Relaxed structures from a DFT study of the etch step (*O)SiF3 + SF4(g) → *OSF3 + SiF4(g) (SF4 breaking the last Si-O back bond; once the site has reacted with 2 HF) on amorphous SiO2 with 4.1 OH per nm²

They can include metastable forms, forms that only their symmetry keeps from distorting, and reference structures, such as a clean host or a free molecule. Many lattices were held, and may come from another functional. Learned potentials proposed many of the starting structures, and made any amorphous part.

A slab (7 F, 13 H, 59 O, 1 S and 29 Si atoms), relaxed in r2SCAN+rVV10 with the first 34 atoms held:
109
Lattice="12.0481 0 0 -0.1842 12.0409 0 0 0 27.5" pbc="T T F"
H 6.495 8.504 6
H 1.397 2.37 6.221
H 5.891 4.253 6.189
H 11.44 11.547 6.235
O 0.269 11.591 6.618
O 0.771 2.226 6.933
O 8.161 3.645 7.092
H 10.633 4.226 7.212
Si 6.606 3.958 7.436
Si 6.571 8.685 7.449
Si 0.771 0.764 7.654
O 7.192 10.182 7.743
H 2.94 4.14 7.884
Si 9.444 3.98 8.027
O 5.941 2.668 8.148
O 7.549 7.546 8.092
O 5.076 8.57 8.086
O 2.237 0.405 8.21
O 6.488 5.182 8.481
O 9.145 0.083 8.704
O 11.695 0.874 8.784
O 9.067 5.368 8.81
O 3.884 10.753 8.875
O 9.703 2.679 8.951
Si 7.654 6.183 8.968
Si 7.948 10.878 9
Si 3.326 0.06 9.347
Si 10.2 1.178 9.301
Si 4.285 9.267 9.312
O 8.806 9.659 9.647
O 2.968 8.441 9.835
O 6.863 11.426 10.101
O 5.329 9.28 10.562
O 2.308 11.819 10.685
Si 2.951 4.267 9.349
O 2.972 5.866 9.49
O 4.483 1.15 9.66
Si 5.35 2.519 9.651
O 4.322 3.708 10.001
O 1.722 3.571 10.179
O 7.346 6.47 10.527
Si 2.871 7.02 10.587
O 6.586 2.666 10.688
O 10.269 1.042 10.905
Si 9.269 9.526 11.196
O 1.458 6.792 11.349
O 10.815 9.913 11.386
O 4.175 7.033 11.567
Si 1.293 3.243 11.723
Si 7.145 11.529 11.71
O 11.73 3.065 11.787
O 9.02 8.04 11.752
O 9.05 3.145 11.912
Si 7.691 7.136 11.949
Si 4.99 8.409 11.918
Si 10.384 2.199 12.041
Si 7.532 2.537 12
O 8.368 10.543 12.069
Si 2.062 0.273 12.155
O 7.782 0.955 12.152
O 2.051 1.896 12.245
O 0.367 11.788 12.332
O 6.44 8.023 12.503
O 1.711 4.52 12.657
Si 11.638 10.421 12.673
O 5.944 11.183 12.744
Si 1.228 6.065 12.783
O 4.004 9.23 12.894
O 8.011 6.049 13.085
O 0.596 9.218 13.057
O 6.761 3.069 13.318
O 11.74 6.117 13.328
O 2.804 11.603 13.278
O 10.439 1.486 13.486
O 2.034 7.043 13.824
H 7.224 3.67 13.938
O 10.657 10.859 13.902
Si 3.443 10.286 13.987
Si 1.293 8.424 14.293
H 6.559 1.465 14.397
Si 6.091 11.239 14.392
Si 10.755 0.32 14.55
Si 8.243 6.24 14.684
O 6.674 0.662 14.935
Si 11.31 6.523 14.853
O 9.738 6.837 14.934
O 2.353 9.479 14.908
O 7.184 10.151 14.931
H 8.096 10.468 14.935
O 4.649 10.752 14.943
O 8.065 4.699 15.176
H 7.158 8.155 15.242
O 0.066 0.741 15.317
O 0.076 7.914 15.263
O 7.182 7.199 15.416
O 9.488 0.212 15.575
O 11.753 5.306 15.819
H 0.293 0.229 16.1
H 8.122 4.416 16.091
F 8.269 2.307 16.649
H 11.713 5.459 16.767
Si 8.885 0.879 16.894
F 11.276 10.637 17.22
S 11 8.978 17.502
F 7.634 11.978 17.54
F 10.854 7.353 17.937
F 0.454 8.877 17.882
F 10.022 1.1 17.958
F 10.41 9.363 18.89

A slab (7 F, 13 H, 59 O, 1 S and 29 Si atoms), relaxed in r2SCAN+rVV10 with the first 34 atoms held:
109
Lattice="12.0481 0 0 -0.1842 12.0409 0 0 0 27.5" pbc="T T F"
H 6.495 8.504 6
H 1.397 2.37 6.221
H 5.891 4.253 6.189
H 11.44 11.547 6.235
O 0.269 11.591 6.618
O 0.771 2.226 6.933
O 8.161 3.645 7.092
H 10.633 4.226 7.212
Si 6.606 3.958 7.436
Si 6.571 8.685 7.449
Si 0.771 0.764 7.654
O 7.192 10.182 7.743
H 2.94 4.14 7.884
Si 9.444 3.98 8.027
O 5.941 2.668 8.148
O 7.549 7.546 8.092
O 5.076 8.57 8.086
O 2.237 0.405 8.21
O 6.488 5.182 8.481
O 9.145 0.083 8.704
O 11.695 0.874 8.784
O 9.067 5.368 8.81
O 3.884 10.753 8.875
O 9.703 2.679 8.951
Si 7.654 6.183 8.968
Si 7.948 10.878 9
Si 3.326 0.06 9.347
Si 10.2 1.178 9.301
Si 4.285 9.267 9.312
O 8.806 9.659 9.647
O 2.968 8.441 9.835
O 6.863 11.426 10.101
O 5.329 9.28 10.562
O 2.308 11.819 10.685
Si 2.952 4.269 9.349
O 2.975 5.867 9.491
O 4.482 1.15 9.66
Si 5.35 2.518 9.651
O 4.322 3.707 10.001
O 1.721 3.575 10.18
O 7.339 6.468 10.527
Si 2.871 7.021 10.588
O 6.584 2.665 10.69
O 10.271 1.047 10.905
Si 9.267 9.518 11.197
O 1.456 6.793 11.348
O 10.815 9.893 11.386
O 4.172 7.036 11.57
Si 1.288 3.249 11.722
Si 7.148 11.527 11.71
O 11.724 3.079 11.784
O 9.01 8.033 11.754
O 9.045 3.148 11.913
Si 4.985 8.414 11.92
Si 10.382 2.206 12.038
Si 7.53 2.534 12.001
Si 7.68 7.133 11.951
O 7.788 0.954 12.15
O 8.368 10.539 12.067
Si 2.051 0.271 12.151
O 2.034 1.895 12.244
O 0.36 11.775 12.321
O 6.434 8.025 12.509
O 1.712 4.523 12.661
Si 11.635 10.407 12.674
O 5.944 11.187 12.743
Si 1.231 6.074 12.786
O 4.002 9.24 12.894
O 7.982 6.044 13.092
O 0.588 9.207 13.077
O 6.754 3.057 13.321
O 2.789 11.606 13.278
O 11.757 6.12 13.354
O 10.446 1.495 13.484
O 2.051 7.044 13.824
H 7.206 3.659 13.947
O 10.648 10.859 13.889
Si 3.433 10.291 13.986
Si 1.29 8.416 14.316
H 6.571 1.462 14.394
Si 6.085 11.242 14.392
Si 10.734 0.312 14.537
Si 8.246 6.226 14.685
O 6.68 0.661 14.938
Si 11.325 6.522 14.892
O 9.747 6.772 14.931
O 2.355 9.479 14.911
O 7.144 10.125 14.93
O 4.634 10.777 14.938
H 7.128 8.163 15.106
H 8.061 10.4 15.069
O 8.006 4.704 15.206
O 0.039 0.733 15.322
O 0.108 7.884 15.298
O 7.227 7.245 15.418
O 9.462 0.213 15.55
O 11.62 5.325 15.942
H 0.313 0.212 16.082
H 8.263 4.381 16.073
H 0.47 5.157 16.233
F 9.327 9.575 16.748
F 8.339 2.272 16.756
Si 8.878 0.801 16.909
F 7.563 11.926 17.49
F 9.22 7.573 17.773
S 8.217 8.769 17.775
F 10.019 0.867 17.989
F 7.318 7.938 18.89
F 8.812 9.613 18.946

A slab (7 F, 13 H, 59 O, 1 S and 29 Si atoms), relaxed in r2SCAN+rVV10 with the first 34 atoms held:
109
Lattice="12.0481 0 0 -0.1842 12.0409 0 0 0 27.5" pbc="T T F"
H 6.495 8.504 6
H 1.397 2.37 6.221
H 5.891 4.253 6.189
H 11.44 11.547 6.235
O 0.269 11.591 6.618
O 0.771 2.226 6.933
O 8.161 3.645 7.092
H 10.633 4.226 7.212
Si 6.606 3.958 7.436
Si 6.571 8.685 7.449
Si 0.771 0.764 7.654
O 7.192 10.182 7.743
H 2.94 4.14 7.884
Si 9.444 3.98 8.027
O 5.941 2.668 8.148
O 7.549 7.546 8.092
O 5.076 8.57 8.086
O 2.237 0.405 8.21
O 6.488 5.182 8.481
O 9.145 0.083 8.704
O 11.695 0.874 8.784
O 9.067 5.368 8.81
O 3.884 10.753 8.875
O 9.703 2.679 8.951
Si 7.654 6.183 8.968
Si 7.948 10.878 9
Si 3.326 0.06 9.347
Si 10.2 1.178 9.301
Si 4.285 9.267 9.312
O 8.806 9.659 9.647
O 2.968 8.441 9.835
O 6.863 11.426 10.101
O 5.329 9.28 10.562
O 2.308 11.819 10.685
Si 2.957 4.268 9.347
O 2.972 5.867 9.49
O 4.48 1.152 9.66
Si 5.351 2.518 9.65
O 4.328 3.711 10.001
O 1.73 3.563 10.173
O 7.341 6.469 10.526
Si 2.871 7.02 10.587
O 6.585 2.659 10.687
O 10.27 1.048 10.906
Si 9.264 9.522 11.198
O 1.456 6.79 11.346
O 10.808 9.91 11.398
O 4.174 7.033 11.567
Si 1.293 3.243 11.713
O 9.016 8.034 11.749
Si 7.143 11.529 11.712
O 11.727 3.084 11.765
O 9.043 3.155 11.901
Si 7.686 7.134 11.948
Si 4.987 8.41 11.919
Si 10.382 2.218 12.027
Si 7.531 2.535 11.999
O 8.361 10.536 12.07
Si 2.055 0.265 12.154
O 7.789 0.954 12.153
O 2.033 1.891 12.251
O 0.361 11.78 12.325
O 6.438 8.022 12.505
O 1.714 4.517 12.652
Si 11.626 10.422 12.687
O 5.942 11.187 12.747
Si 1.226 6.064 12.78
O 4 9.231 12.892
O 8.005 6.046 13.084
O 0.569 9.214 13.089
O 6.755 3.064 13.315
O 11.738 6.1 13.326
O 2.793 11.595 13.28
O 10.455 1.528 13.483
O 2.024 7.041 13.824
H 7.211 3.668 13.939
O 10.643 10.887 13.905
Si 3.432 10.277 13.991
Si 1.277 8.414 14.316
H 6.542 1.475 14.391
Si 6.08 11.248 14.397
Si 10.749 0.344 14.541
Si 8.238 6.231 14.682
O 6.641 0.676 14.939
Si 11.315 6.495 14.856
O 9.74 6.799 14.938
O 2.352 9.462 14.913
O 7.18 10.172 14.947
O 4.64 10.749 14.942
H 8.085 10.507 14.998
O 8.033 4.694 15.174
H 7.165 8.16 15.229
O 0.096 0.588 15.323
O 0.07 7.882 15.284
O 7.194 7.207 15.418
O 9.468 0.309 15.546
H 0.311 1.458 15.666
O 11.755 5.26 15.81
H 8.083 4.404 16.088
F 8.211 2.339 16.666
H 11.712 5.442 16.755
Si 8.873 0.925 16.89
F 10.323 10.407 17.368
F 7.648 12.001 17.542
S 10.557 8.764 17.555
F 10.025 1.188 17.928
F 10.881 7.126 17.928
F -0.029 9.075 17.972
F 9.851 8.866 18.938

A slab (7 F, 13 H, 59 O, 1 S and 29 Si atoms), relaxed in r2SCAN+rVV10 with the first 34 atoms held:
109
Lattice="12.0481 0 0 -0.1842 12.0409 0 0 0 27.5" pbc="T T F"
H 6.495 8.504 6
H 1.397 2.37 6.221
H 5.891 4.253 6.189
H 11.44 11.547 6.235
O 0.269 11.591 6.618
O 0.771 2.226 6.933
O 8.161 3.645 7.092
H 10.633 4.226 7.212
Si 6.606 3.958 7.436
Si 6.571 8.685 7.449
Si 0.771 0.764 7.654
O 7.192 10.182 7.743
H 2.94 4.14 7.884
Si 9.444 3.98 8.027
O 5.941 2.668 8.148
O 7.549 7.546 8.092
O 5.076 8.57 8.086
O 2.237 0.405 8.21
O 6.488 5.182 8.481
O 9.145 0.083 8.704
O 11.695 0.874 8.784
O 9.067 5.368 8.81
O 3.884 10.753 8.875
O 9.703 2.679 8.951
Si 7.654 6.183 8.968
Si 7.948 10.878 9
Si 3.326 0.06 9.347
Si 10.2 1.178 9.301
Si 4.285 9.267 9.312
O 8.806 9.659 9.647
O 2.968 8.441 9.835
O 6.863 11.426 10.101
O 5.329 9.28 10.562
O 2.308 11.819 10.685
Si 2.948 4.276 9.349
O 2.969 5.873 9.499
Si 5.342 2.521 9.645
O 4.479 1.152 9.657
O 4.317 3.71 9.999
O 1.716 3.584 10.178
O 7.325 6.468 10.524
Si 2.858 7.026 10.596
O 6.578 2.669 10.675
O 10.266 1.056 10.907
Si 9.256 9.517 11.203
O 1.444 6.798 11.356
O 10.798 9.886 11.43
O 4.159 7.045 11.582
Si 1.274 3.263 11.716
Si 7.146 11.528 11.714
O 11.708 3.103 11.766
O 8.993 8.028 11.755
O 9.027 3.164 11.896
Si 7.672 7.122 11.948
Si 4.977 8.422 11.923
Si 10.367 2.229 12.024
Si 7.516 2.536 11.987
Si 2.034 0.275 12.144
O 7.781 0.96 12.137
O 8.364 10.539 12.065
O 2.01 1.904 12.245
O 0.339 11.785 12.262
O 6.419 7.999 12.527
O 1.687 4.532 12.668
Si 11.629 10.433 12.696
O 5.953 11.17 12.75
Si 1.208 6.087 12.801
O 4.013 9.249 12.91
O 7.991 6.004 13.065
O 0.594 9.243 13.093
O 6.726 3.08 13.29
O 2.77 11.609 13.27
O 11.729 6.14 13.361
O 10.425 1.556 13.49
O 2.029 7.061 13.832
H 7.222 3.624 13.932
O 10.699 10.941 13.941
Si 3.43 10.311 13.995
Si 1.281 8.439 14.332
H 6.572 1.425 14.407
Si 6.111 11.227 14.404
Si 10.919 0.415 14.526
Si 8.276 6.15 14.653
H 7.096 9.226 14.832
O 6.757 0.631 14.93
Si 11.322 6.549 14.909
O 9.725 6.772 14.942
O 2.368 9.48 14.922
O 4.631 10.81 14.938
O 0.394 0.695 15.025
O 7.219 10.178 14.954
O 8.114 4.599 15.146
H 0.644 1.579 15.303
H 6.293 6.935 15.314
O 0.075 7.924 15.295
O 7.224 7.175 15.364
O 9.902 0.502 15.803
O 11.8 5.424 15.962
H 8.075 4.341 16.072
H 11.303 4.609 16.081
F 10.628 2.852 16.561
Si 9.667 1.621 16.908
F 8.238 2.267 16.937
F 9.243 8.495 17.32
S 8.594 10.034 17.388
F 7.228 9.377 17.748
F 7.832 11.537 17.655
F 10.08 1.163 18.343
F 9.205 10.171 18.821

A slab (3 F, 13 H, 59 O, 1 S and 28 Si atoms), relaxed in r2SCAN+rVV10 with the first 34 atoms held:
104
Lattice="12.0481 0 0 -0.1842 12.0409 0 0 0 27.5" pbc="T T F"
H 6.495 8.504 6
H 1.397 2.37 6.221
H 5.891 4.253 6.189
H 11.44 11.547 6.235
O 0.269 11.591 6.618
O 0.771 2.226 6.933
O 8.161 3.645 7.092
H 10.633 4.226 7.212
Si 6.606 3.958 7.436
Si 6.571 8.685 7.449
Si 0.771 0.764 7.654
O 7.192 10.182 7.743
H 2.94 4.14 7.884
Si 9.444 3.98 8.027
O 5.941 2.668 8.148
O 7.549 7.546 8.092
O 5.076 8.57 8.086
O 2.237 0.405 8.21
O 6.488 5.182 8.481
O 9.145 0.083 8.704
O 11.695 0.874 8.784
O 9.067 5.368 8.81
O 3.884 10.753 8.875
O 9.703 2.679 8.951
Si 7.654 6.183 8.968
Si 7.948 10.878 9
Si 3.326 0.06 9.347
Si 10.2 1.178 9.301
Si 4.285 9.267 9.312
O 8.806 9.659 9.647
O 2.968 8.441 9.835
O 6.863 11.426 10.101
O 5.329 9.28 10.562
O 2.308 11.819 10.685
Si 2.951 4.272 9.346
O 2.973 5.869 9.49
Si 5.342 2.52 9.646
O 4.479 1.151 9.658
O 4.319 3.71 9.999
O 1.723 3.565 10.168
O 7.339 6.468 10.523
Si 2.868 7.022 10.588
O 6.572 2.663 10.685
O 10.28 1.06 10.904
Si 9.244 9.518 11.21
O 1.448 6.794 11.337
O 10.773 9.933 11.464
O 4.168 7.038 11.571
Si 1.295 3.254 11.713
Si 7.135 11.543 11.707
O 11.725 3.105 11.772
O 9.009 8.028 11.755
O 9.029 3.184 11.865
Si 4.994 8.407 11.924
Si 10.368 2.255 11.997
Si 7.526 2.541 11.986
Si 7.688 7.109 11.956
O 7.818 0.963 12.122
O 8.325 10.52 12.086
Si 2.051 0.264 12.155
O 2.022 1.891 12.246
O 0.355 11.781 12.343
O 6.44 8 12.511
O 1.726 4.525 12.645
Si 11.606 10.44 12.744
O 5.922 11.239 12.735
Si 1.23 6.074 12.779
O 4.034 9.241 12.913
O 8.018 5.998 13.061
O 0.508 9.221 13.181
O 6.76 3.048 13.314
O 11.752 6.103 13.334
O 2.782 11.585 13.277
O 10.387 1.563 13.456
O 2.047 7.057 13.799
H 7.24 3.624 13.954
Si 3.434 10.279 14.003
O 10.654 10.985 13.973
H 6.542 1.47 14.375
Si 1.273 8.389 14.362
Si 6.081 11.255 14.385
Si 10.842 0.472 14.522
Si 8.282 6.059 14.671
H 8.06 10.256 14.667
O 6.729 0.675 14.909
Si 11.339 6.435 14.899
O 9.752 6.694 14.94
O 2.363 9.452 14.921
O 7.135 10.129 14.906
O 4.631 10.808 14.947
O 8.156 4.511 15.156
O 0.186 0.778 15.262
O 0.117 7.789 15.34
H 7.052 7.862 15.253
H 8.93 3.977 15.436
O 7.157 6.919 15.434
H 0.301 1.656 15.641
O 9.606 0.366 15.69
F 10.108 2.822 15.882
H 11.23 4.432 15.944
O 11.776 5.23 15.881
S 8.949 1.36 16.643
F 8.127 0.225 17.415
F 9.983 1.433 17.818
